Relaxed surfaces of TiGaNi2 (Fm-3m)

Miller indices refer to the conventional cell with roughly a = 5.8 Å. A slab's termination, or an adsorbate's site, needn't be the most stable one. Unless it was free, the lattice is the bulk crystal's, which may come from another functional.

A (110) slab (5 Ga, 10 Ni and 5 Ti atoms), relaxed in r2SCAN:
20
Lattice="4.1242 0 0 0 5.8325 0 0 0 22.9485" pbc="T T F"
Ti 0 0 7.311
Ga 0 2.916 7.317
Ni 2.062 1.498 7.479
Ni 2.062 4.335 7.479
Ga 2.062 0 9.416
Ni 0 1.389 9.367
Ti 2.062 2.916 9.416
Ni 0 4.444 9.367
Ti 0 0 11.474
Ni 2.062 1.469 11.474
Ga 0 2.916 11.474
Ni 2.062 4.363 11.474
Ga 2.062 0 13.533
Ti 2.062 2.916 13.533
Ni 0 1.389 13.581
Ni 0 4.444 13.581
Ni 2.062 1.498 15.469
Ni 2.062 4.335 15.469
Ti 0 0 15.637
Ga 0 2.916 15.632

A (110) slab with O added as an adsorbate (10 Ga, 20 Ni, 1 O and 10 Ti atoms), relaxed in r2SCAN with the first 24 atoms held:
41
Lattice="4.1242 5.8325 0 -4.1242 5.8325 0 0 0 22.9485" pbc="T T F"
Ti 0 0 6.061
Ga 0 2.916 6.067
Ti 0 5.833 6.061
Ga 0 8.749 6.067
Ni -2.062 4.335 6.229
Ni 2.062 4.335 6.229
Ni -2.062 7.33 6.229
Ni 2.062 7.33 6.229
Ni 0 1.389 8.117
Ni 0 4.444 8.117
Ni 0 7.221 8.117
Ni 0 10.276 8.117
Ti -2.062 2.916 8.166
Ti 2.062 2.916 8.166
Ga -2.062 5.833 8.166
Ga 2.062 5.833 8.166
Ti 0 0 10.224
Ga 0 2.916 10.224
Ni -2.062 4.363 10.224
Ni 2.062 4.363 10.224
Ti 0 5.833 10.224
Ni -2.062 7.302 10.224
Ni 2.062 7.302 10.224
Ga 0 8.749 10.224
Ga -2.062 5.833 12.217
Ti 2.062 2.979 12.282
Ga 2.062 5.833 12.297
Ti 2.062 8.686 12.282
Ni 0.048 1.359 12.354
Ni -0.048 4.474 12.354
Ni -0.048 7.191 12.354
Ni 0.048 10.306 12.354
Ni -2.062 4.087 14.227
Ni -2.062 7.578 14.227
Ni 2.062 4.43 14.259
Ni 2.062 7.235 14.259
Ga 0 2.916 14.362
Ga 0 8.749 14.362
Ti -3.93 5.833 14.477
Ti -0.195 5.833 14.477
O -2.062 5.833 15.193
